Relaxed structures from a DFT study of the aqueous cleavage of the Si-Si bond of Si(OH)3-SiH3 (a cluster model of silicon) by HF; no further explicit waters

They can include metastable forms and fragments. Learned potentials proposed many of the starting structures.

The reactants' complex (1 F, 7 H, 3 O and 2 Si atoms, singlet), relaxed in B3LYP-D4 in a continuum of water:
13
pbc="F F F"
O -0.733 1.228 -0.392
Si -0.235 -0.168 0.372
O 0.644 0.501 1.588
O -1.523 -1.036 0.901
Si 0.975 -1.591 -1.035
F -0.107 3.613 0.093
H -1.336 1.169 -1.15
H 1.113 -0.078 2.209
H -2.168 -0.638 1.509
H 1.466 -2.763 -0.265
H 2.136 -0.859 -1.601
H 0.109 -2.066 -2.144
H -0.343 2.686 -0.086

The products' complex (1 F, 7 H, 3 O and 2 Si atoms, singlet), relaxed in B3LYP-D4 in a continuum of water:
13
pbc="F F F"
O -0.758 1.479 1.584
Si 0.314 0.265 1.68
O 1.482 0.257 0.554
O -0.448 -1.164 1.638
Si -0.47 -0.393 -2.247
F 0.981 0.493 3.125
H -1.297 1.576 0.784
H 2.052 1.031 0.426
H 0.047 -1.978 1.46
H 0.756 0.299 -2.711
H -1.195 0.47 -1.281
H -1.353 -0.659 -3.411
H -0.111 -1.677 -1.599

An intermediate (1 F, 7 H, 3 O and 2 Si atoms, singlet), relaxed in B3LYP-D4 in a continuum of water:
13
pbc="F F F"
O -0.491 1.386 -1.982
Si -0.082 0.059 -1.17
O -1.106 -0.853 -0.462
O 1.31 -0.432 -1.811
Si 0.413 0.887 1.715
F -1.113 -3.071 0.499
H -1.346 1.816 -1.813
H 0.679 0.933 0.198
H 1.727 -1.254 -1.503
H 0.686 -0.501 2.126
H 1.401 1.863 2.219
H -0.985 1.315 1.889
H -1.093 -2.149 0.095
